Relaxed structures from a DFT study of a 5-layer stack of BN in Ab Bc Ab Bc Ca stacking; sites lettered from the bottom, anions in capitals

They can include metastable forms, forms that only their symmetry keeps from distorting, and reference structures, such as a clean host or a free molecule. Many lattices were held, and may come from another functional.

A free-standing sheet (5 B and 5 N atoms), relaxed in r2SCAN+rVV10:
10
Lattice="2.1632 -1.2489 0 2.1632 1.2489 0 0 0 27" pbc="T T F"
N 0 0 6.961
B 1.442 0 6.963
N 1.442 0 10.238
B 2.884 0 10.239
N 0 0 13.5
B 1.442 0 13.5
N 1.442 0 16.761
B 2.884 0 16.762
B 0 0 20.038
N 2.884 0 20.039

A free-standing sheet (5 B and 5 N atoms), relaxed in rev-vdW-DF2:
10
Lattice="2.1726 -1.2544 0 2.1726 1.2544 0 0 0 27" pbc="T T F"
N 0 0 6.969
B 1.448 0 6.971
N 1.448 0 10.242
B 2.897 0 10.242
N 0 0 13.5
B 1.448 0 13.5
N 1.448 0 16.758
B 2.897 0 16.759
B 0 0 20.03
N 2.897 0 20.031

A free-standing sheet (5 B and 5 N atoms), relaxed in optB86b-vdW:
10
Lattice="2.1739 -1.2551 0 2.1739 1.2551 0 0 0 27" pbc="T T F"
N 0 0 6.994
B 1.449 0 6.996
N 1.449 0 10.253
B 2.899 0 10.253
N 0 0 13.5
B 1.449 0 13.5
N 1.449 0 16.746
B 2.899 0 16.747
B 0 0 20.005
N 2.899 0 20.005

A free-standing sheet (5 B and 5 N atoms), relaxed in LDA:
10
Lattice="2.156 -1.2447 0 2.156 1.2447 0 0 0 27" pbc="T T F"
N 0 0 7.043
B 1.437 0 7.046
N 1.437 0 10.271
B 2.875 0 10.271
N 0 0 13.499
B 1.437 0 13.499
N 1.437 0 16.728
B 2.875 0 16.729
B 0 0 19.956
N 2.875 0 19.957
